Relaxed structures: Pm-3m KHgF3(100) on Aea2 Si2CN4(100)

5 cells of KHgF3(100) on 3 of Si2CN4(100), with [02-1] along [01-3]; the film is strained by +1.7% and −2.3% in the plane and +0.5% along its normal. The learned potential PET-MAD placed the film on the substrate, for up to three pairs of terminations. DFT then relaxed up to 6 Å on each side of the interface, with the rest of the substrate held and the rest of the film rigid, and the same atoms of each slab alone.

The interface (21 C, 75 F, 25 Hg, 25 K, 84 N and 42 Si atoms), relaxed in r2SCAN+rVV10:
272
Lattice="7.2527 6.9684 0 -7.2527 6.9684 0 0 0 53.76" pbc="T T F"
N -0.733 2.68 7.243
N -3.151 9.649 7.243
N 1.685 9.649 7.243
Si -2.223 2.332 7.737
N -4.987 5.424 7.73
N -0.152 5.425 7.73
N 4.683 5.424 7.73
C -5.122 6.603 7.7
C -0.287 6.603 7.7
C 4.548 6.603 7.7
N -5.366 7.804 7.669
N -0.531 7.804 7.669
N 4.304 7.804 7.669
Si -4.64 9.3 7.737
Si 0.195 9.3 7.737
Si -0.022 3.79 8.259
Si -2.439 10.758 8.259
Si 2.396 10.758 8.259
N -3.172 3.497 8.536
N 1.663 3.497 8.536
N -0.755 10.465 8.536
N -0.738 3.741 9.875
N -3.155 10.709 9.875
N 1.68 10.709 9.875
Si -2.417 4.102 9.994
Si 2.419 4.102 9.994
Si 0.001 11.07 9.994
N -2.688 5.763 10.177
N 2.147 5.763 10.177
N -0.27 12.732 10.177
C -2.635 6.93 10.476
C 2.201 6.93 10.476
C 7.036 6.93 10.476
N -0.228 1.131 10.763
N -2.646 8.1 10.763
N 2.189 8.1 10.763
Si 0.004 2.788 11.102
Si -2.413 9.756 11.102
Si 2.422 9.756 11.102
N -3.163 3.189 11.262
N 1.672 3.189 11.262
N -0.746 10.158 11.262
N -0.737 3.167 12.613
N -3.154 10.136 12.613
N 1.681 10.136 12.613
Si -2.412 2.816 12.767
Si 2.423 2.816 12.767
Si 0.005 9.784 12.767
N -5.109 8.164 13.152
N -0.274 8.164 13.152
N 4.561 8.164 13.152
C -5.077 6.968 13.293
C -0.242 6.968 13.293
C 4.593 6.968 13.293
N -5.109 5.772 13.434
N -0.274 5.772 13.434
N 4.561 5.772 13.434
Si 0.005 4.153 13.819
Si -2.412 11.121 13.819
Si 2.423 11.121 13.819
N -3.154 3.801 13.973
N 1.681 3.801 13.973
N -0.737 10.769 13.973
N -0.737 3.801 15.336
N -3.154 10.769 15.336
N 1.681 10.769 15.336
Si -2.412 4.153 15.491
Si 2.423 4.153 15.491
Si 0.005 11.121 15.491
N -2.692 5.772 15.875
N 2.144 5.772 15.875
N -0.274 12.741 15.875
C -2.66 6.968 16.017
C 2.175 6.968 16.017
C 7.01 6.968 16.017
N -0.274 1.196 16.158
N -2.692 8.164 16.158
N 2.144 8.164 16.158
Si 0.005 2.816 16.542
Si -2.412 9.784 16.542
Si 2.423 9.784 16.542
N -3.154 3.167 16.697
N 1.681 3.167 16.697
N -0.737 10.136 16.697
N -0.737 3.167 18.06
N -3.154 10.136 18.06
N 1.681 10.136 18.06
Si -2.412 2.816 18.214
Si 2.423 2.816 18.214
Si 0.005 9.784 18.214
N -5.109 8.164 18.599
N -0.274 8.164 18.599
N 4.561 8.164 18.599
C -5.077 6.968 18.74
C -0.242 6.968 18.74
C 4.593 6.968 18.74
N -5.109 5.772 18.881
N -0.274 5.772 18.881
N 4.561 5.772 18.881
Si 0.005 4.153 19.266
Si -2.412 11.121 19.266
Si 2.423 11.121 19.266
N -3.154 3.801 19.42
N 1.681 3.801 19.42
N -0.737 10.769 19.42
N -0.75 3.797 20.771
N -3.142 10.753 20.785
N 1.683 10.754 20.788
Si 2.44 4.151 20.93
Si 0.003 11.099 20.949
Si -2.431 4.114 20.957
N 2.2 5.782 21.274
N -2.743 5.716 21.411
C -2.659 6.918 21.432
C 7.026 6.95 21.448
N -0.274 12.716 21.389
N -0.241 1.184 21.507
C 2.158 6.963 21.489
N -2.638 8.12 21.451
N 2.053 8.142 21.706
Si 0.012 2.796 21.941
Si -2.388 9.718 21.949
Si 2.39 9.769 22.021
N -3.17 3.093 22.146
N 1.682 3.161 22.115
N -0.723 10.08 22.131
N -0.736 3.188 23.455
N -3.156 9.982 23.478
N 1.638 10.182 23.531
Si 2.427 2.618 23.579
Si -2.361 2.666 23.623
N -5.05 7.904 23.689
Si -0.035 9.836 23.713
N 4.884 7.931 23.804
N 0.275 5.827 23.919
C 0.013 7.007 24.022
C 4.566 6.815 24.106
N -0.295 8.174 24.123
C -4.935 6.799 24.153
N 4.228 5.684 24.415
Si 0.181 4.226 24.485
N -4.878 5.689 24.62
Si -2.507 11.039 24.667
N 1.65 3.457 24.838
N -0.837 10.857 24.813
Si 2.525 10.977 24.753
N -3.14 3.481 24.88
F -0.548 4.382 25.913
F 2.719 8.127 25.871
F -3.121 10.605 26.083
Hg -0.247 12.397 26.076
F 1.841 10.7 26.194
F -3.734 7.855 26.552
Hg 1.628 2.529 26.665
Hg -2.668 3.166 26.819
Hg 2.717 6.286 26.768
Hg -1.771 7.338 26.777
F -6.798 7.195 26.854
F 0.204 6.894 27.083
F 5.034 5.924 27.306
F 2.226 4.595 27.929
F -2.56 5.398 27.889
F 1.435 1.913 28.623
F 0.266 11.869 28.634
F -2.018 2.883 28.693
K -4.749 6.441 28.715
F -1.391 8.601 28.715
K 1.18 9.221 28.719
F 2.978 7.353 28.821
K 6.042 7.512 28.994
K -2.607 10.878 28.953
K -0.089 5.107 29.068
Hg 1.585 2.392 30.921
F -0.591 3.089 30.921
Hg -2.767 3.786 30.921
F 2.31 4.483 30.921
F -2.041 5.876 30.921
F 5.211 5.876 30.921
Hg 3.036 6.573 30.921
F -6.393 7.27 30.921
F 0.86 7.27 30.921
Hg -1.316 7.967 30.921
F -3.492 8.664 30.921
F 3.761 8.664 30.921
F -0.591 10.057 30.921
F 2.31 11.451 30.921
Hg 0.135 12.148 30.921
F 1.585 2.392 33.187
F -2.767 3.786 33.187
K 0.135 5.179 33.187
K -4.217 6.573 33.187
F 3.036 6.573 33.187
F -1.316 7.967 33.187
K 5.937 7.967 33.187
K 1.585 9.361 33.187
K -2.767 10.754 33.187
F 0.135 12.148 33.187
Hg 1.585 2.392 35.453
F -0.591 3.089 35.453
Hg -2.767 3.786 35.453
F 2.31 4.483 35.453
F -2.041 5.876 35.453
F 5.211 5.876 35.453
Hg 3.036 6.573 35.453
F -6.393 7.27 35.453
F 0.86 7.27 35.453
Hg -1.316 7.967 35.453
F -3.492 8.664 35.453
F 3.761 8.664 35.453
F -0.591 10.057 35.453
F 2.31 11.451 35.453
Hg 0.135 12.148 35.453
F 1.585 2.392 37.719
F -2.767 3.786 37.719
K 0.135 5.179 37.719
K -4.217 6.573 37.719
F 3.036 6.573 37.719
F -1.316 7.967 37.719
K 5.937 7.967 37.719
K 1.585 9.361 37.719
K -2.767 10.754 37.719
F 0.135 12.148 37.719
Hg 1.585 2.392 39.985
F -0.591 3.089 39.985
Hg -2.767 3.786 39.985
F 2.31 4.483 39.985
F -2.041 5.876 39.985
F 5.211 5.876 39.985
Hg 3.036 6.573 39.985
F -6.393 7.27 39.985
F 0.86 7.27 39.985
Hg -1.316 7.967 39.985
F -3.492 8.664 39.985
F 3.761 8.664 39.985
F -0.591 10.057 39.985
F 2.31 11.451 39.985
Hg 0.135 12.148 39.985
K -0.151 5.247 42.056
K -4.503 6.641 42.056
K 5.651 8.035 42.056
K 1.3 9.428 42.056
K -3.052 10.822 42.056
F 2.03 2.251 42.218
F -2.322 3.645 42.218
F 3.481 6.432 42.218
F -0.871 7.826 42.218
F 0.579 12.007 42.218
F 0.327 0.447 43.848
F 1.777 4.628 43.848
F -2.575 6.021 43.848
F 3.228 8.809 43.848
F -1.124 10.202 43.848
Hg 1.371 2.392 44.398
Hg -2.981 3.785 44.398
Hg 2.822 6.573 44.398
Hg -1.53 7.966 44.398
Hg -0.079 12.147 44.398
F -0.86 2.92 44.696
F 4.942 5.707 44.696
F 0.59 7.101 44.696
F -3.761 8.495 44.696
F 2.041 11.282 44.696
K -0.087 4.998 46.124
K -4.438 6.392 46.124
K 5.715 7.786 46.124
K 1.364 9.18 46.124
K -2.988 10.573 46.124
F 1.708 3.135 46.47
F -2.644 4.529 46.47
F 3.158 7.316 46.47
F -1.193 8.71 46.47
F 0.257 12.891 46.47

The strained slab of Pm-3m KHgF3(100) alone (75 F, 25 Hg and 25 K atoms), relaxed in r2SCAN+rVV10:
125
Lattice="7.2527 6.9684 0 -7.2527 6.9684 0 0 0 34.56" pbc="T T F"
F 2.626 5.053 6.669
F 1.039 1.186 7.174
F 3.776 8.994 7.503
F -5.096 5.281 7.816
F 0.411 7 7.838
Hg -1.332 7.999 7.843
Hg -2.798 3.898 7.905
F -2.921 9.209 8.004
Hg 0.278 12.957 7.965
Hg 1.652 2.898 8.143
Hg 2.981 6.431 8.067
F 5.582 6.406 8.325
F -2.317 5.848 8.456
F -0.608 3.447 8.743
F 2.353 4.413 9.437
F 3.153 7.378 9.886
F 1.492 1.611 10.138
F -0.908 8.31 10.135
F 0.179 11.757 10.066
K -1.432 1.42 10.169
F -3.367 3.694 10.169
K -0.047 5.464 10.207
K -4.346 6.361 10.314
K -2.472 10.691 10.324
K 1.555 9.468 10.443
Hg 1.558 2.401 12.316
F -0.618 3.098 12.316
Hg -2.793 3.795 12.316
F 2.283 4.492 12.316
F -2.068 5.885 12.316
F 5.185 5.886 12.316
Hg 3.009 6.582 12.316
F -6.42 7.279 12.316
F 0.833 7.279 12.316
Hg -1.343 7.976 12.316
F -3.519 8.673 12.316
F 3.734 8.673 12.316
F -0.618 10.066 12.316
F 2.283 11.46 12.316
Hg 0.108 12.157 12.316
F 1.558 2.401 14.582
F -2.793 3.795 14.582
K 0.108 5.189 14.582
K -4.244 6.582 14.582
F 3.009 6.582 14.582
F -1.343 7.976 14.582
K 5.91 7.976 14.582
K 1.558 9.37 14.582
K -2.793 10.763 14.582
F 0.108 12.157 14.582
Hg 1.558 2.401 16.848
F -0.618 3.098 16.848
Hg -2.793 3.795 16.848
F 2.283 4.492 16.848
F -2.068 5.885 16.848
F 5.185 5.886 16.848
Hg 3.009 6.582 16.848
F -6.42 7.279 16.848
F 0.833 7.279 16.848
Hg -1.343 7.976 16.848
F -3.519 8.673 16.848
F 3.734 8.673 16.848
F -0.618 10.066 16.848
F 2.283 11.46 16.848
Hg 0.108 12.157 16.848
F 1.558 2.401 19.114
F -2.793 3.795 19.114
K 0.108 5.189 19.114
K -4.244 6.582 19.114
F 3.009 6.582 19.114
F -1.343 7.976 19.114
K 5.91 7.976 19.114
K 1.558 9.37 19.114
K -2.793 10.763 19.114
F 0.108 12.157 19.114
Hg 1.558 2.401 21.38
F -0.618 3.098 21.38
Hg -2.793 3.795 21.38
F 2.283 4.492 21.38
F -2.068 5.885 21.38
F 5.185 5.886 21.38
Hg 3.009 6.582 21.38
F -6.42 7.279 21.38
F 0.833 7.279 21.38
Hg -1.343 7.976 21.38
F -3.519 8.673 21.38
F 3.734 8.673 21.38
F -0.618 10.066 21.38
F 2.283 11.46 21.38
Hg 0.108 12.157 21.38
K -0.178 5.256 23.452
K -4.529 6.65 23.452
K 5.624 8.044 23.452
K 1.273 9.438 23.452
K -3.079 10.831 23.452
F 2.003 2.26 23.613
F -2.349 3.654 23.613
F 3.454 6.441 23.613
F -0.898 7.835 23.613
F 0.553 12.016 23.613
F 0.3 0.456 25.243
F 1.75 4.637 25.243
F -2.601 6.031 25.243
F 3.201 8.818 25.243
F -1.151 10.212 25.243
Hg 1.344 2.401 25.793
Hg -3.007 3.794 25.793
Hg 2.795 6.582 25.793
Hg -1.557 7.975 25.793
Hg -0.106 12.156 25.793
F -0.887 2.929 26.091
F 4.915 5.716 26.091
F 0.563 7.11 26.091
F -3.788 8.504 26.091
F 2.014 11.291 26.091
K -0.114 5.008 27.519
K -4.465 6.401 27.519
K 5.689 7.795 27.519
K 1.337 9.189 27.519
K -3.015 10.582 27.519
F 1.681 3.145 27.865
F -2.671 4.538 27.865
F 3.132 7.326 27.865
F -1.22 8.719 27.865
F 0.23 12.9 27.865

The interface (21 C, 75 F, 25 Hg, 25 K, 84 N and 42 Si atoms), relaxed in r2SCAN+rVV10:
272
Lattice="7.2527 6.9684 0 -7.2527 6.9684 0 0 0 53.76" pbc="T T F"
N -0.733 2.68 7.072
N -3.151 9.649 7.072
N 1.685 9.649 7.072
C -5.122 6.603 7.528
C -0.287 6.603 7.528
C 4.548 6.603 7.528
N -5.366 7.804 7.497
N -0.531 7.804 7.497
N 4.304 7.804 7.497
Si -2.223 2.332 7.566
N -4.987 5.424 7.559
N -0.152 5.425 7.559
N 4.683 5.424 7.559
Si -4.64 9.3 7.566
Si 0.195 9.3 7.566
Si -0.022 3.79 8.088
Si -2.439 10.758 8.088
Si 2.396 10.758 8.088
N -3.172 3.497 8.364
N 1.663 3.497 8.364
N -0.755 10.465 8.364
N -0.738 3.741 9.704
N -3.155 10.709 9.704
N 1.68 10.709 9.704
Si -2.417 4.102 9.823
Si 2.419 4.102 9.823
Si 0.001 11.07 9.823
N -2.688 5.763 10.006
N 2.147 5.763 10.006
N -0.27 12.732 10.006
C -2.635 6.93 10.305
C 2.201 6.93 10.305
C 7.036 6.93 10.305
N -0.228 1.131 10.591
N -2.646 8.1 10.591
N 2.189 8.1 10.591
Si 0.004 2.788 10.931
Si -2.413 9.756 10.931
Si 2.422 9.756 10.931
N -3.163 3.189 11.091
N 1.672 3.189 11.091
N -0.746 10.158 11.091
N -0.737 3.167 12.442
N -3.154 10.136 12.442
N 1.681 10.136 12.442
Si -2.412 2.816 12.596
Si 2.423 2.816 12.596
Si 0.005 9.784 12.596
N -5.109 8.164 12.981
N -0.274 8.164 12.981
N 4.561 8.164 12.981
C -5.077 6.968 13.122
C -0.242 6.968 13.122
C 4.593 6.968 13.122
N -5.109 5.772 13.263
N -0.274 5.772 13.263
N 4.561 5.772 13.263
Si 0.005 4.153 13.648
Si -2.412 11.121 13.648
Si 2.423 11.121 13.648
N -3.154 3.801 13.802
N 1.681 3.801 13.802
N -0.737 10.769 13.802
N -0.737 3.801 15.165
N -3.154 10.769 15.165
N 1.681 10.769 15.165
Si -2.412 4.153 15.319
Si 2.423 4.153 15.319
Si 0.005 11.121 15.319
N -2.692 5.772 15.704
N 2.144 5.772 15.704
N -0.274 12.741 15.704
C -2.66 6.968 15.845
C 2.175 6.968 15.845
C 7.01 6.968 15.845
N -0.274 1.196 15.986
N -2.692 8.164 15.986
N 2.144 8.164 15.986
Si 0.005 2.816 16.371
Si -2.412 9.784 16.371
Si 2.423 9.784 16.371
N -3.154 3.167 16.525
N 1.681 3.167 16.525
N -0.737 10.136 16.525
N -0.737 3.167 17.889
N -3.154 10.136 17.889
N 1.681 10.136 17.889
Si -2.412 2.816 18.043
Si 2.423 2.816 18.043
Si 0.005 9.784 18.043
N -5.109 8.164 18.427
N -0.274 8.164 18.427
N 4.561 8.164 18.427
C -5.077 6.968 18.569
C -0.242 6.968 18.569
C 4.593 6.968 18.569
N -5.109 5.772 18.71
N -0.274 5.772 18.71
N 4.561 5.772 18.71
Si 0.005 4.153 19.094
Si -2.412 11.121 19.094
Si 2.423 11.121 19.094
N -3.154 3.801 19.249
N 1.681 3.801 19.249
N -0.737 10.769 19.249
N -0.731 3.786 20.617
N -3.157 10.746 20.606
N 1.682 10.759 20.614
Si -2.41 4.136 20.771
Si 2.418 4.124 20.775
Si 0.003 11.109 20.774
N 2.14 5.742 21.21
N -2.677 5.764 21.177
N -0.283 12.734 21.164
C 2.173 6.943 21.314
C 6.996 6.958 21.334
C -2.667 6.957 21.356
N 2.143 8.14 21.433
N -0.297 1.177 21.52
N -2.718 8.144 21.558
Si 0.004 2.812 21.847
Si -2.419 9.792 21.842
Si 2.426 9.766 21.819
N -3.14 3.11 21.943
N 1.692 3.106 21.96
N -0.737 10.119 21.971
N -3.177 10.249 23.335
N 1.677 10.153 23.339
N -0.744 3.221 23.362
Si -2.427 2.862 23.516
Si 2.394 2.948 23.546
Si 0.004 9.777 23.514
N -0.103 8.051 23.686
N 4.655 8.121 23.866
C -0.212 6.926 24.077
C -5.041 7.036 24.086
N -4.961 8.244 24.072
N -5.174 5.833 24.168
C 4.759 6.964 24.169
Si 2.514 11.164 24.461
Si 0.051 4.181 24.559
N -0.417 5.833 24.583
N 4.798 5.808 24.572
Si -2.286 11.061 24.555
N -3.147 3.831 24.652
N 1.674 3.937 24.673
N -0.756 10.511 24.795
F -0.565 3.761 26.038
F -3.104 10.684 25.958
F 1.863 10.887 25.956
K -2 7.81 26.205
K 2.59 6.254 26.314
K -0.047 12.563 26.472
K 1.561 2.245 26.817
F -0.763 1.07 26.912
F -4.903 6.775 26.865
K -2.891 3.572 27.242
F 0.401 7.375 27.572
F 4.83 5.81 28.035
F 3.214 8.33 28.137
F -2.119 5.956 28.165
F 1.902 4.431 28.373
Hg -0.102 5.254 28.417
Hg 1.307 9.316 28.42
F -3.374 8.774 28.519
Hg -2.845 10.8 28.508
F -0.428 10.618 28.643
Hg -4.452 6.495 28.845
Hg 5.769 7.919 28.825
F -0.982 3.266 29.297
F 2.478 11.153 29.288
F -6.552 7.272 29.743
F 3.837 3.971 30.742
F 0.185 5.566 30.723
F 4.924 7.903 30.731
F 1.02 8.922 30.733
K 1.358 2.723 30.811
F -3.641 6.411 30.784
K 0.198 11.891 30.915
K 2.677 6.526 31.031
K -2.919 3.721 31.098
K -1.393 7.808 31.057
F -0.805 3.036 32.967
F 2.096 4.429 32.967
Hg -0.08 5.126 32.967
F -2.256 5.823 32.967
F 4.997 5.823 32.967
Hg -4.431 6.52 32.967
F -6.607 7.217 32.967
F 0.646 7.217 32.967
Hg 5.722 7.914 32.967
F -3.706 8.611 32.967
F 3.547 8.611 32.967
Hg 1.371 9.307 32.967
F -0.805 10.004 32.967
Hg -2.981 10.701 32.967
F 2.096 11.398 32.967
K 1.371 2.339 35.233
K -2.981 3.733 35.233
F -0.08 5.126 35.233
F -4.431 6.52 35.233
K 2.821 6.52 35.233
K -1.53 7.914 35.233
F 5.722 7.914 35.233
F 1.371 9.307 35.233
F -2.981 10.701 35.233
K -0.08 12.095 35.233
F -0.805 3.036 37.498
F 2.096 4.429 37.498
Hg -0.08 5.126 37.498
F -2.256 5.823 37.498
F 4.997 5.823 37.498
Hg -4.431 6.52 37.498
F -6.607 7.217 37.498
F 0.646 7.217 37.498
Hg 5.722 7.914 37.498
F -3.706 8.611 37.498
F 3.547 8.611 37.498
Hg 1.371 9.307 37.498
F -0.805 10.004 37.498
Hg -2.981 10.701 37.498
F 2.096 11.398 37.498
K 1.371 2.339 39.764
K -2.981 3.733 39.764
F -0.08 5.126 39.764
F -4.431 6.52 39.764
K 2.821 6.52 39.764
K -1.53 7.914 39.764
F 5.722 7.914 39.764
F 1.371 9.307 39.764
F -2.981 10.701 39.764
K -0.08 12.095 39.764
F -0.805 3.036 42.03
F 2.096 4.429 42.03
Hg -0.08 5.126 42.03
F -2.256 5.823 42.03
F 4.997 5.823 42.03
Hg -4.431 6.52 42.03
F -6.607 7.217 42.03
F 0.646 7.217 42.03
Hg 5.722 7.914 42.03
F -3.706 8.611 42.03
F 3.547 8.611 42.03
Hg 1.371 9.307 42.03
F -0.805 10.004 42.03
Hg -2.981 10.701 42.03
F 2.096 11.398 42.03
F -0.08 5.127 44.281
F -4.432 6.52 44.281
F 5.722 7.914 44.281
F 1.37 9.308 44.281
F -2.981 10.701 44.281
K 1.362 2.336 44.394
K -2.99 3.729 44.394
K 2.813 6.517 44.394
K -1.539 7.91 44.394
K -0.089 12.092 44.394
F 2.084 4.429 46.322
F -2.268 5.822 46.322
F -6.619 7.216 46.322
F 3.535 8.61 46.322
F -0.817 10.004 46.322
F -0.819 3.035 46.581
Hg -0.093 5.127 46.563
F 4.983 5.823 46.581
Hg -4.444 6.521 46.563
F 0.631 7.216 46.581
Hg 5.71 7.914 46.563
F -3.72 8.61 46.581
Hg 1.358 9.308 46.563
Hg -2.994 10.702 46.563
F 2.082 11.397 46.581

The strained slab of Pm-3m KHgF3(100) alone (75 F, 25 Hg and 25 K atoms), relaxed in r2SCAN+rVV10:
125
Lattice="7.2527 6.9684 0 -7.2527 6.9684 0 0 0 33.6" pbc="T T F"
F -0.972 1.324 6.838
F -3.593 10.459 6.771
F 0.123 4.622 6.858
F -4.741 6.989 6.94
K 0.135 12.786 6.865
K -2.557 3.522 7.057
K 2.609 6.121 7.115
K -2.174 7.989 7.318
K 1.371 2.36 7.441
F 1.994 11.003 7.392
F 0.486 7.428 8.049
F 5.087 5.793 8.089
F 3.432 8.451 8.312
F -2.388 5.641 8.556
Hg -0.102 5.276 8.906
Hg 5.621 7.904 8.92
Hg 1.383 9.444 8.878
Hg -2.998 10.761 8.863
Hg -4.609 6.163 8.968
F -0.91 9.778 9.047
F -3.912 8.651 9.209
F 2.116 4.699 9.389
F -6.72 7.066 9.402
F -0.79 3.024 9.523
F 2.031 11.32 10.191
F -0.449 5.635 11.024
F 5.23 7.438 11.036
F 1.208 8.626 10.995
F -2.715 11.037 11.045
K 1.509 2.149 11.058
F -3.892 6.651 11.085
K -2.802 4.051 11.215
K -1.559 8.065 11.188
K -0.262 12.118 11.246
K 2.751 6.47 11.368
F -0.826 3.013 13.258
F 2.075 4.407 13.258
Hg -0.101 5.104 13.258
F -2.277 5.801 13.258
F 4.976 5.801 13.258
Hg -4.453 6.497 13.258
F -6.629 7.194 13.258
F 0.624 7.194 13.258
Hg 5.701 7.891 13.258
F -3.728 8.588 13.258
F 3.525 8.588 13.258
Hg 1.349 9.285 13.258
F -0.826 9.982 13.258
Hg -3.002 10.678 13.258
F 2.075 11.375 13.258
K 1.349 2.316 15.524
K -3.002 3.71 15.524
F -0.101 5.104 15.524
F -4.453 6.497 15.524
K 2.8 6.497 15.524
K -1.552 7.891 15.524
F 5.701 7.891 15.524
F 1.349 9.285 15.524
F -3.002 10.678 15.524
K -0.101 12.072 15.524
F -0.826 3.013 17.789
F 2.075 4.407 17.789
Hg -0.101 5.104 17.789
F -2.277 5.801 17.789
F 4.976 5.801 17.789
Hg -4.453 6.497 17.789
F -6.629 7.194 17.789
F 0.624 7.194 17.789
Hg 5.701 7.891 17.789
F -3.728 8.588 17.789
F 3.525 8.588 17.789
Hg 1.349 9.285 17.789
F -0.826 9.982 17.789
Hg -3.002 10.678 17.789
F 2.075 11.375 17.789
K 1.349 2.316 20.055
K -3.002 3.71 20.055
F -0.101 5.104 20.055
F -4.453 6.497 20.055
K 2.8 6.497 20.055
K -1.552 7.891 20.055
F 5.701 7.891 20.055
F 1.349 9.285 20.055
F -3.002 10.678 20.055
K -0.101 12.072 20.055
F -0.826 3.013 22.321
F 2.075 4.407 22.321
Hg -0.101 5.104 22.321
F -2.277 5.801 22.321
F 4.976 5.801 22.321
Hg -4.453 6.497 22.321
F -6.629 7.194 22.321
F 0.624 7.194 22.321
Hg 5.701 7.891 22.321
F -3.728 8.588 22.321
F 3.525 8.588 22.321
Hg 1.349 9.285 22.321
F -0.826 9.982 22.321
Hg -3.002 10.678 22.321
F 2.075 11.375 22.321
F -0.101 5.104 24.572
F -4.453 6.498 24.572
F 5.701 7.891 24.572
F 1.349 9.285 24.572
F -3.003 10.679 24.572
K 1.341 2.313 24.685
K -3.011 3.707 24.685
K 2.791 6.494 24.685
K -1.561 7.888 24.685
K -0.11 12.069 24.685
F 2.063 4.406 26.613
F -2.289 5.8 26.613
F -6.641 7.194 26.613
F 3.513 8.587 26.613
F -0.838 9.981 26.613
F -0.841 3.013 26.872
Hg -0.114 5.104 26.854
F 4.961 5.8 26.872
Hg -4.466 6.498 26.854
F 0.61 7.194 26.872
Hg 5.688 7.892 26.854
F -3.742 8.587 26.872
Hg 1.337 9.285 26.854
Hg -3.015 10.679 26.854
F 2.06 11.375 26.872
